Relaxed structures: Pnma SrNbO3(010) on Pbam PbZrO3(001)

2 cells of SrNbO3(010) on 1 of PbZrO3(001), with [100] along [100]; the film is strained by +3.8% and +3.6% in the plane and −1.9% along its normal. The learned potential PET-MAD placed the film on the substrate, for up to three pairs of terminations. DFT then relaxed up to 6 Å on each side of the interface, with the rest of the substrate held and the rest of the film rigid, and the same atoms of each slab alone.

The interface (12 Nb, 108 O, 24 Pb, 12 Sr and 24 Zr atoms), relaxed in r2SCAN+rVV10:
180
Lattice="5.8805 0 0 0 11.8044 0 0 0 48" pbc="T T F"
Pb 0.816 1.592 6.662
Pb 3.758 4.315 6.661
Pb 1.85 7.668 7.003
O 4.185 7.847 6.965
O 1.24 9.854 6.964
Pb 4.792 10.034 6.998
O 4.606 2.264 7.128
O 1.671 3.641 7.127
O 0.28 0.316 8.554
O 3.228 5.578 8.56
O 0.258 6.092 8.796
O 3.192 11.617 8.792
Zr 4.489 7.271 8.931
Zr 1.544 10.436 8.93
Zr 4.364 1.495 9.065
Zr 1.427 4.406 9.064
O 2.529 8.52 9.07
O 5.467 9.186 9.069
O 2.973 2.888 9.571
O 0.034 3.013 9.569
O 4.12 7.146 10.994
O 1.182 10.557 10.993
O 4.71 1.018 11.074
Pb 1.242 1.542 11.052
Pb 4.179 4.365 11.052
O 1.774 4.884 11.075
Pb 1.685 7.46 11.062
Pb 4.629 10.252 11.065
O 0.182 2.816 12.836
O 3.122 3.086 12.836
O 2.759 8.718 12.836
O 5.699 8.989 12.836
Zr 4.36 1.469 13.101
Zr 1.42 4.433 13.101
Zr 4.46 7.371 13.101
Zr 1.52 10.335 13.101
O 2.94 0 13.282
O 0 5.902 13.282
O 0 0 13.489
O 2.94 5.902 13.489
Pb 1.189 1.45 15.146
O 4.562 1.858 15.146
O 1.622 4.045 15.146
Pb 4.129 4.452 15.146
Pb 1.752 7.352 15.146
O 4.259 7.76 15.146
O 1.319 9.947 15.146
Pb 4.692 10.354 15.146
O 0 0 16.804
O 2.94 5.902 16.804
O 2.94 0 17.011
O 0 5.902 17.011
Zr 4.36 1.469 17.192
Zr 1.42 4.433 17.192
Zr 4.46 7.371 17.192
Zr 1.52 10.335 17.192
O 0.182 2.816 17.457
O 3.122 3.086 17.457
O 2.759 8.718 17.457
O 5.699 8.989 17.457
O 4.705 1.11 19.243
Pb 1.231 1.52 19.243
Pb 4.172 4.382 19.243
O 1.764 4.792 19.243
O 4.116 7.013 19.243
Pb 1.709 7.422 19.243
Pb 4.649 10.284 19.243
O 1.176 10.694 19.243
O 0.182 2.816 21.029
O 3.122 3.086 21.029
O 2.759 8.718 21.029
O 5.699 8.989 21.029
Zr 4.36 1.469 21.294
Zr 1.42 4.433 21.294
Zr 4.46 7.371 21.294
Zr 1.52 10.335 21.294
O 2.94 0 21.474
O 0 5.902 21.474
O 0 0 21.682
O 2.94 5.902 21.682
Pb 1.189 1.45 23.339
O 4.562 1.858 23.339
O 1.622 4.045 23.339
Pb 4.129 4.452 23.339
Pb 1.752 7.352 23.339
O 4.259 7.76 23.339
O 1.319 9.947 23.339
Pb 4.692 10.354 23.339
O 0 0 24.997
O 2.94 5.902 24.997
O 2.941 0 25.202
O 0.001 5.902 25.203
Zr 4.36 1.462 25.384
Zr 1.42 4.44 25.384
Zr 4.461 7.364 25.384
Zr 1.521 10.343 25.384
O 0.182 2.818 25.662
O 3.123 3.084 25.662
O 2.76 8.722 25.667
O 5.7 8.984 25.667
O 4.704 1.105 27.431
Pb 1.22 1.551 27.439
Pb 4.16 4.351 27.44
O 1.764 4.797 27.431
O 4.118 6.999 27.43
Pb 1.721 7.456 27.443
Pb 4.662 10.25 27.444
O 1.179 10.707 27.43
O 0.193 2.817 29.268
O 3.133 3.084 29.27
O 2.769 8.741 29.261
O 5.71 8.964 29.259
Zr 4.411 1.444 29.495
Zr 1.471 4.457 29.495
Zr 4.406 7.344 29.495
Zr 1.466 10.361 29.495
O 2.93 0.011 29.81
O 5.871 5.891 29.807
O 2.93 5.911 29.922
O 5.869 11.793 29.919
Sr 1.411 1.469 31.547
O 4.435 1.863 31.522
O 1.487 4.038 31.522
Sr 4.355 4.431 31.547
Sr 1.502 7.371 31.549
O 4.409 7.765 31.521
O 1.464 9.94 31.521
Sr 4.444 10.334 31.549
O 2.933 0.008 33.275
O 2.933 5.91 33.287
O 5.873 5.893 33.277
O 5.873 11.794 33.288
Nb 4.405 1.482 33.486
Nb 1.466 4.419 33.486
Nb 4.42 7.384 33.486
Nb 1.48 10.321 33.486
O 0.011 2.94 33.698
O 2.951 2.961 33.695
O 0.011 8.844 33.697
O 2.951 8.861 33.694
O 4.401 1.228 35.433
O 1.462 4.673 35.434
O 4.407 7.13 35.433
O 1.468 10.575 35.433
Sr 1.491 1.484 35.498
Sr 4.431 4.416 35.497
Sr 1.495 7.387 35.498
Sr 4.436 10.318 35.497
O 0.043 2.907 37.278
O 2.98 2.993 37.275
O 0.043 8.809 37.278
O 2.98 8.895 37.275
Nb 4.413 1.465 37.421
Nb 1.473 4.436 37.421
Nb 4.413 7.367 37.421
Nb 1.473 10.338 37.421
O 2.899 0.038 37.535
O 2.899 5.941 37.535
O 5.84 5.863 37.534
O 5.84 11.765 37.534
O 4.413 1.603 39.39
O 1.474 4.294 39.391
O 4.413 7.505 39.39
O 1.474 10.196 39.391
Sr 1.442 1.467 39.572
Sr 4.382 4.45 39.571
Sr 1.442 7.37 39.572
Sr 4.382 10.352 39.571
O 2.924 0.009 41.247
O 5.869 0.004 41.244
O 2.924 5.911 41.247
O 5.869 5.906 41.244
Nb 4.389 1.512 41.289
O 2.929 2.957 41.348
Nb 1.449 4.416 41.288
Nb 4.389 7.415 41.289
O 2.929 8.859 41.348
Nb 1.449 10.318 41.288
O 5.865 2.96 41.351
O 5.865 8.862 41.351

The strained slab of Pnma SrNbO3(010) alone (12 Nb, 36 O and 12 Sr atoms), relaxed in r2SCAN+rVV10:
60
Lattice="5.8805 0 0 0 11.8044 0 0 0 23.04" pbc="T T F"
O 4.177 1.784 6.63
O 1.706 4.116 6.629
O 4.177 7.685 6.63
O 1.706 10.017 6.629
Sr 1.603 1.62 6.93
Sr 4.283 4.28 6.929
Sr 1.603 7.521 6.93
Sr 4.283 10.181 6.929
O 0.002 5.899 8.255
O 0.002 11.802 8.254
O 2.942 -0.001 8.462
Nb 4.434 1.445 8.503
Nb 1.458 4.455 8.503
O 2.942 5.902 8.463
Nb 4.433 7.347 8.503
Nb 1.458 10.357 8.503
O 0.005 2.948 8.626
O 0.005 8.85 8.626
O 2.946 2.953 8.833
O 2.946 8.855 8.833
O 4.481 1.229 10.486
O 1.389 4.67 10.487
O 4.481 7.131 10.487
O 1.389 10.572 10.487
Sr 1.509 1.486 10.628
Sr 4.43 4.41 10.626
Sr 1.508 7.388 10.628
Sr 4.43 10.312 10.626
O 0.045 2.905 12.347
O 2.983 2.991 12.344
O 0.045 8.808 12.347
O 2.983 8.894 12.344
Nb 4.416 1.464 12.49
Nb 1.476 4.434 12.49
Nb 4.416 7.366 12.49
Nb 1.476 10.336 12.49
O 2.902 0.037 12.603
O 2.902 5.939 12.603
O 5.843 5.861 12.602
O 5.843 11.764 12.602
O 4.415 1.601 14.458
O 1.476 4.293 14.459
O 4.415 7.503 14.458
O 1.476 10.195 14.459
Sr 1.445 1.466 14.641
Sr 4.385 4.449 14.64
Sr 1.445 7.368 14.641
Sr 4.385 10.351 14.64
O 2.927 0.007 16.315
O 5.871 0.002 16.313
O 2.927 5.91 16.315
O 5.871 5.905 16.313
Nb 4.392 1.511 16.357
O 2.931 2.956 16.416
O 5.867 2.958 16.419
Nb 1.452 4.414 16.357
Nb 4.392 7.413 16.357
O 2.931 8.858 16.416
O 5.867 8.86 16.419
Nb 1.452 10.316 16.357

The interface (12 Nb, 108 O, 24 Pb, 12 Sr and 24 Zr atoms), relaxed in r2SCAN+rVV10:
180
Lattice="5.8805 0 0 0 11.8044 0 0 0 48" pbc="T T F"
Pb 1.123 1.361 6.765
Pb 4.069 4.543 6.773
Pb 1.805 7.257 6.78
Pb 4.75 10.448 6.78
O 4.814 0.945 6.903
O 1.878 4.953 6.904
O 3.997 6.843 6.906
O 1.06 10.867 6.905
O 0.334 2.697 8.585
O 3.272 3.201 8.584
O 2.614 8.608 8.585
O 5.556 9.095 8.58
Zr 4.384 1.483 8.87
Zr 1.443 4.419 8.871
O 5.875 5.896 8.938
Zr 4.435 7.383 8.87
Zr 1.496 10.324 8.87
O 2.944 11.802 8.941
O 2.935 5.903 9.408
O 5.878 11.8 9.41
Pb 1.174 1.439 10.945
O 4.551 1.85 10.933
O 1.608 4.05 10.933
Pb 4.113 4.468 10.946
Pb 1.763 7.347 10.947
O 4.275 7.749 10.932
O 1.337 9.956 10.933
Pb 4.701 10.369 10.947
O 0 0 12.597
O 2.94 5.902 12.597
O 2.94 0 12.804
O 0 5.902 12.804
Zr 4.36 1.469 12.984
Zr 1.42 4.433 12.984
Zr 4.46 7.371 12.984
Zr 1.52 10.335 12.984
O 0.182 2.816 13.25
O 3.122 3.086 13.25
O 2.759 8.718 13.25
O 5.699 8.989 13.25
O 4.705 1.11 15.036
Pb 1.231 1.52 15.036
Pb 4.172 4.382 15.036
O 1.764 4.792 15.036
O 4.116 7.013 15.036
Pb 1.709 7.422 15.036
Pb 4.649 10.284 15.036
O 1.176 10.694 15.036
O 0.182 2.816 16.822
O 3.122 3.086 16.822
O 2.759 8.718 16.822
O 5.699 8.989 16.822
Zr 4.36 1.469 17.087
Zr 1.42 4.433 17.087
Zr 4.46 7.371 17.087
Zr 1.52 10.335 17.087
O 2.94 0 17.267
O 0 5.902 17.267
O 0 0 17.474
O 2.94 5.902 17.474
Pb 1.189 1.45 19.132
O 4.562 1.858 19.132
O 1.622 4.045 19.132
Pb 4.129 4.452 19.132
Pb 1.752 7.352 19.132
O 4.259 7.76 19.132
O 1.319 9.947 19.132
Pb 4.692 10.354 19.132
O 0 0 20.79
O 2.94 5.902 20.79
O 2.94 0 20.997
O 0 5.902 20.997
Zr 4.36 1.469 21.177
Zr 1.42 4.433 21.177
Zr 4.46 7.371 21.177
Zr 1.52 10.335 21.177
O 0.182 2.816 21.443
O 3.122 3.086 21.443
O 2.759 8.718 21.443
O 5.699 8.989 21.443
O 4.705 1.11 23.229
Pb 1.231 1.52 23.229
Pb 4.172 4.382 23.229
O 1.764 4.792 23.229
O 4.116 7.013 23.229
Pb 1.709 7.422 23.229
Pb 4.649 10.284 23.229
O 1.176 10.694 23.229
O 0.186 2.811 25.013
O 3.126 3.089 25.011
O 2.752 8.707 25.012
O 5.692 8.997 25.011
Zr 4.358 1.477 25.279
Zr 1.418 4.424 25.279
Zr 4.464 7.381 25.279
Zr 1.524 10.324 25.279
O 0.007 5.908 25.483
O 2.946 11.797 25.483
O 0.006 0.003 25.686
O 2.948 5.897 25.685
Pb 1.193 1.41 27.313
O 4.564 1.865 27.316
O 1.625 4.034 27.316
Pb 4.135 4.49 27.313
Pb 1.747 7.313 27.325
O 4.262 7.773 27.316
O 1.322 9.93 27.316
Pb 4.687 10.392 27.325
O 0.026 0.019 29.033
O 2.968 5.878 29.034
O 0.033 5.93 29.239
O 2.972 11.772 29.24
Zr 4.363 1.502 29.375
Zr 1.423 4.396 29.374
Zr 4.458 7.405 29.374
Zr 1.518 10.297 29.375
O 0.029 2.932 29.745
O 2.97 2.966 29.747
O 2.873 8.79 29.739
O 5.813 8.912 29.739
O 4.52 1.083 31.404
Sr 1.426 1.481 31.434
Sr 4.367 4.417 31.434
O 1.577 4.814 31.404
O 4.322 6.986 31.404
Sr 1.488 7.379 31.436
Sr 4.43 10.323 31.436
O 1.379 10.715 31.404
O 2.941 2.93 33.159
O 0.001 2.966 33.16
O 5.868 8.845 33.16
O 2.928 8.855 33.159
Nb 4.413 1.465 33.363
Nb 1.472 4.432 33.363
Nb 4.41 7.367 33.363
Nb 1.47 10.334 33.363
O 0.007 5.906 33.538
O 2.947 11.795 33.537
O 0.007 0.004 33.615
O 2.947 5.893 33.614
O 4.388 1.719 35.311
O 1.449 4.178 35.311
O 4.419 7.622 35.311
O 1.48 10.08 35.311
Sr 1.493 1.462 35.376
Sr 4.433 4.434 35.377
Sr 1.487 7.364 35.377
Sr 4.427 10.336 35.377
O 0.038 0.04 37.154
O 0.038 5.942 37.154
O 2.981 5.856 37.157
O 2.981 11.758 37.157
Nb 4.412 1.482 37.3
Nb 1.471 4.414 37.3
Nb 4.412 7.385 37.3
Nb 1.471 10.316 37.3
O 2.898 2.91 37.412
O 5.838 2.988 37.413
O 2.898 8.812 37.412
O 5.838 8.89 37.413
O 4.412 1.341 39.269
O 1.471 4.552 39.268
O 4.412 7.243 39.269
O 1.471 10.454 39.268
Sr 1.44 1.497 39.45
Sr 1.44 7.399 39.45
Sr 4.381 4.416 39.451
Sr 4.381 10.319 39.451
O 2.927 2.953 41.123
O 5.863 2.958 41.125
O 2.927 8.855 41.123
O 5.863 8.86 41.125
O 2.923 0.007 41.229
O 5.867 0.004 41.227
Nb 4.388 1.463 41.167
Nb 1.447 4.462 41.167
O 2.923 5.909 41.229
O 5.867 5.906 41.227
Nb 4.388 7.365 41.167
Nb 1.447 10.364 41.167

The slab of Pbam PbZrO3(001) alone (72 O, 24 Pb and 24 Zr atoms), relaxed in r2SCAN+rVV10:
120
Lattice="5.8805 0 0 0 11.8044 0 0 0 36" pbc="T T F"
Pb 1.123 1.361 6.574
Pb 4.069 4.543 6.582
Pb 1.805 7.257 6.59
Pb 4.75 10.448 6.589
O 4.814 0.945 6.713
O 1.878 4.953 6.714
O 3.997 6.843 6.715
O 1.06 10.867 6.715
O 0.334 2.697 8.394
O 3.272 3.201 8.393
O 2.614 8.608 8.394
O 5.556 9.095 8.389
Zr 4.384 1.483 8.68
Zr 1.443 4.419 8.68
O 5.875 5.896 8.748
Zr 4.435 7.383 8.679
Zr 1.496 10.324 8.68
O 2.944 11.802 8.75
O 2.935 5.903 9.218
O 5.878 11.8 9.219
O 4.551 1.85 10.742
O 1.608 4.05 10.742
O 4.275 7.749 10.742
O 1.337 9.956 10.742
Pb 1.174 1.439 10.754
Pb 4.113 4.468 10.755
Pb 1.763 7.347 10.756
Pb 4.701 10.369 10.757
O 0 0 12.406
O 2.94 5.902 12.406
O 2.94 0 12.613
O 0 5.902 12.613
Zr 4.36 1.469 12.794
Zr 1.42 4.433 12.794
Zr 4.46 7.371 12.794
Zr 1.52 10.335 12.794
O 0.182 2.816 13.059
O 3.122 3.086 13.059
O 2.759 8.718 13.059
O 5.699 8.989 13.059
O 4.705 1.11 14.845
Pb 1.231 1.52 14.845
Pb 4.172 4.382 14.845
O 1.764 4.792 14.845
O 4.116 7.013 14.845
Pb 1.709 7.422 14.845
Pb 4.649 10.284 14.845
O 1.176 10.694 14.845
O 0.182 2.816 16.631
O 3.122 3.086 16.631
O 2.759 8.718 16.631
O 5.699 8.989 16.631
Zr 4.36 1.469 16.896
Zr 1.42 4.433 16.896
Zr 4.46 7.371 16.896
Zr 1.52 10.335 16.896
O 2.94 0 17.077
O 0 5.902 17.077
O 0 0 17.284
O 2.94 5.902 17.284
Pb 1.189 1.45 18.941
O 4.562 1.858 18.941
O 1.622 4.045 18.941
Pb 4.129 4.452 18.941
Pb 1.752 7.352 18.941
O 4.259 7.76 18.941
O 1.319 9.947 18.941
Pb 4.692 10.354 18.941
O 0 0 20.599
O 2.94 5.902 20.599
O 2.94 0 20.806
O 0 5.902 20.806
Zr 4.36 1.469 20.987
Zr 1.42 4.433 20.987
Zr 4.46 7.371 20.987
Zr 1.52 10.335 20.987
O 0.182 2.816 21.252
O 3.122 3.086 21.252
O 2.759 8.718 21.252
O 5.699 8.989 21.252
O 4.705 1.11 23.038
Pb 1.231 1.52 23.038
Pb 4.172 4.382 23.038
O 1.764 4.792 23.038
O 4.116 7.013 23.038
Pb 1.709 7.422 23.038
Pb 4.649 10.284 23.038
O 1.176 10.694 23.038
O 0.149 2.841 24.783
O 3.09 3.06 24.777
O 2.793 8.745 24.781
O 5.734 8.96 24.775
Zr 4.374 1.482 25.07
Zr 1.435 4.417 25.069
Zr 4.447 7.386 25.07
Zr 1.505 10.319 25.07
O 2.938 -0.001 25.278
O 5.88 5.898 25.279
O 2.942 5.901 25.546
O 5.878 11.802 25.547
O 4.406 1.823 27.142
O 1.489 4.072 27.141
O 4.418 7.724 27.142
O 1.456 9.975 27.141
Pb 1.315 1.287 27.283
Pb 4.255 4.611 27.263
Pb 1.623 7.19 27.284
Pb 4.564 10.512 27.271
O 2.947 5.898 28.817
O 5.875 11.798 28.818
O 2.934 -0.001 28.998
O 0.01 5.9 29
Zr 4.343 1.593 29.075
Zr 1.41 4.302 29.074
Zr 4.479 7.492 29.075
Zr 1.532 10.204 29.075
O 0.051 2.856 29.406
O 2.987 3.034 29.43
O 2.896 8.762 29.407
O 5.839 8.932 29.427

The interface (12 Nb, 108 O, 24 Pb, 12 Sr and 24 Zr atoms), relaxed in r2SCAN+rVV10:
180
Lattice="5.8805 0 0 0 11.8044 0 0 0 48" pbc="T T F"
Pb 0.816 1.592 6.51
Pb 3.758 4.315 6.509
O 4.185 7.847 6.814
O 1.24 9.854 6.813
Pb 4.792 10.034 6.846
Pb 1.85 7.668 6.852
O 4.606 2.264 6.977
O 1.671 3.641 6.976
O 0.28 0.316 8.403
O 3.228 5.578 8.409
O 0.258 6.092 8.645
O 3.192 11.617 8.641
Zr 4.489 7.271 8.779
Zr 1.544 10.436 8.778
Zr 4.364 1.495 8.914
Zr 1.427 4.406 8.913
O 2.529 8.52 8.919
O 5.467 9.186 8.918
O 2.973 2.888 9.42
O 0.034 3.013 9.418
O 4.12 7.146 10.843
O 1.182 10.557 10.842
O 4.71 1.018 10.922
Pb 1.242 1.542 10.901
Pb 4.179 4.365 10.901
O 1.774 4.884 10.924
Pb 1.685 7.46 10.911
Pb 4.629 10.252 10.913
O 0.182 2.816 12.685
O 3.122 3.086 12.685
O 2.759 8.718 12.685
O 5.699 8.989 12.685
Zr 4.36 1.469 12.95
Zr 1.42 4.433 12.95
Zr 4.46 7.371 12.95
Zr 1.52 10.335 12.95
O 2.94 0 13.13
O 0 5.902 13.13
O 0 0 13.337
O 2.94 5.902 13.337
Pb 1.189 1.45 14.995
O 4.562 1.858 14.995
O 1.622 4.045 14.995
Pb 4.129 4.452 14.995
Pb 1.752 7.352 14.995
O 4.259 7.76 14.995
O 1.319 9.947 14.995
Pb 4.692 10.354 14.995
O 0 0 16.653
O 2.94 5.902 16.653
O 2.94 0 16.86
O 0 5.902 16.86
Zr 4.36 1.469 17.04
Zr 1.42 4.433 17.04
Zr 4.46 7.371 17.04
Zr 1.52 10.335 17.04
O 0.182 2.816 17.306
O 3.122 3.086 17.306
O 2.759 8.718 17.306
O 5.699 8.989 17.306
O 4.705 1.11 19.092
Pb 1.231 1.52 19.092
Pb 4.172 4.382 19.092
O 1.764 4.792 19.092
O 4.116 7.013 19.092
Pb 1.709 7.422 19.092
Pb 4.649 10.284 19.092
O 1.176 10.694 19.092
O 0.182 2.816 20.878
O 3.122 3.086 20.878
O 2.759 8.718 20.878
O 5.699 8.989 20.878
Zr 4.36 1.469 21.143
Zr 1.42 4.433 21.143
Zr 4.46 7.371 21.143
Zr 1.52 10.335 21.143
O 2.94 0 21.323
O 0 5.902 21.323
O 0 0 21.53
O 2.94 5.902 21.53
Pb 1.189 1.45 23.188
O 4.562 1.858 23.188
O 1.622 4.045 23.188
Pb 4.129 4.452 23.188
Pb 1.752 7.352 23.188
O 4.259 7.76 23.188
O 1.319 9.947 23.188
Pb 4.692 10.354 23.188
O 0 0 24.846
O 2.94 5.902 24.846
O 2.949 0.014 25.053
O 0.012 5.922 25.103
Zr 4.347 1.516 25.225
Zr 1.417 4.424 25.218
Zr 4.389 7.392 25.24
Zr 1.539 10.359 25.226
O 0.203 2.787 25.439
O 3.123 3.104 25.436
O 2.814 8.767 25.537
O 5.791 8.914 25.566
O 4.716 1.147 27.283
Pb 1.214 1.62 27.27
O 1.673 4.597 27.296
O 4.488 7.055 27.313
Pb 1.169 7.474 27.324
Pb 4.644 10.257 27.312
O 1.177 10.715 27.274
Pb 4.163 4.645 27.425
O 5.85 8.867 28.949
O 0.054 2.928 29.037
O 2.976 0.002 29.22
Zr 4.389 1.447 29.271
Zr 1.453 4.418 29.325
O 3.047 5.819 29.299
Zr 1.537 10.413 29.271
Zr 4.353 7.361 29.439
O 2.877 8.85 29.416
O 2.98 2.953 29.519
O 0.08 5.947 29.54
O 0.013 0.019 29.644
O 1.446 10.355 31.535
O 4.437 1.481 31.636
Nb 2.969 2.97 31.646
O 1.472 4.437 31.585
Nb 5.875 5.912 31.636
Nb 2.952 8.87 31.597
Nb 5.876 0.009 31.669
O 4.431 4.439 31.733
O 4.434 7.388 31.706
O 4.408 10.329 31.728
O 1.481 1.49 31.846
O 1.48 7.399 31.797
Sr 0.021 2.983 33.42
Sr 2.937 5.923 33.404
Sr 0.011 8.86 33.413
Sr 2.939 11.8 33.412
O 2.964 3.078 33.608
O 0.038 5.789 33.619
O 2.917 8.999 33.609
O 0.019 11.676 33.619
O 1.467 1.504 35.466
O 4.412 1.462 35.467
O 1.465 7.409 35.469
O 4.404 7.373 35.466
Nb 0.012 0.031 35.579
Nb 2.966 2.942 35.561
Nb 0.032 5.922 35.567
Nb 2.945 8.857 35.552
O 4.445 4.411 35.715
O 1.493 4.473 35.739
O 4.434 10.322 35.716
O 1.501 10.356 35.753
Sr 3.006 0.005 37.471
Sr 0.064 2.973 37.474
Sr 3.006 5.907 37.471
Sr 0.064 8.875 37.474
O 5.856 0.279 37.569
O 2.905 2.698 37.569
O 5.856 6.181 37.569
O 2.905 8.6 37.569
O 4.42 4.422 39.333
O 1.481 4.464 39.343
O 4.42 10.324 39.333
O 1.481 10.366 39.343
Nb 5.849 0.046 39.563
Nb 2.906 2.937 39.562
Nb 5.849 5.949 39.563
Nb 2.906 8.839 39.562
O 4.347 1.446 39.705
O 1.404 1.538 39.718
O 4.347 7.349 39.705
O 1.404 7.441 39.718
Sr 5.727 3.13 41.18
Sr 2.805 5.75 41.174
Sr 5.727 9.032 41.18
Sr 2.805 11.652 41.174
O 3.062 3.313 41.467
O 0.093 5.564 41.467
O 3.062 9.215 41.467
O 0.093 11.467 41.467

The strained slab of Pnma SrNbO3(010) alone (12 Nb, 36 O and 12 Sr atoms), relaxed in r2SCAN+rVV10:
60
Lattice="5.8805 0 0 0 11.8044 0 0 0 23.04" pbc="T T F"
O 1.481 4.433 6.603
O 4.419 4.436 6.601
O 1.481 10.335 6.602
O 4.419 10.339 6.601
O 1.477 1.485 6.717
O 4.42 1.482 6.715
Nb 2.948 2.986 6.677
Nb 0.006 5.887 6.677
O 1.477 7.387 6.718
O 4.42 7.384 6.715
Nb 2.948 8.887 6.677
Nb 0.006 11.789 6.677
Sr 2.944 0.024 8.354
Sr 0.005 2.947 8.357
Sr 2.945 5.926 8.356
Sr 0.006 8.85 8.357
O 2.961 3.089 8.566
O 0.015 5.77 8.566
O 2.96 8.991 8.566
O 0.015 11.672 8.565
O 1.471 1.492 10.415
O 4.41 1.46 10.421
O 1.47 7.394 10.415
O 4.41 7.362 10.421
Nb 0.023 0.012 10.531
Nb 2.963 2.941 10.532
Nb 0.023 5.914 10.531
Nb 2.963 8.843 10.532
O 1.507 4.447 10.679
O 4.448 4.407 10.684
O 1.506 10.349 10.679
O 4.448 10.309 10.684
Sr 0.07 2.959 12.43
Sr 3.013 5.894 12.427
Sr 0.07 8.861 12.43
Sr 3.013 11.796 12.427
O 5.863 0.265 12.525
O 2.911 2.685 12.525
O 5.863 6.168 12.525
O 2.911 8.587 12.525
O 1.488 4.45 14.299
O 4.427 4.408 14.289
O 4.427 10.31 14.289
O 1.488 10.352 14.299
Nb 5.856 0.033 14.519
Nb 2.912 2.923 14.518
Nb 5.856 5.935 14.519
Nb 2.912 8.825 14.518
O 4.353 1.433 14.661
O 1.411 1.525 14.673
O 4.353 7.335 14.661
O 1.411 7.427 14.673
Sr 5.734 3.116 16.136
Sr 2.811 5.736 16.13
Sr 5.734 9.018 16.136
Sr 2.811 11.638 16.13
O 3.069 3.299 16.423
O 0.1 5.551 16.423
O 3.069 9.201 16.423
O 0.1 11.453 16.423
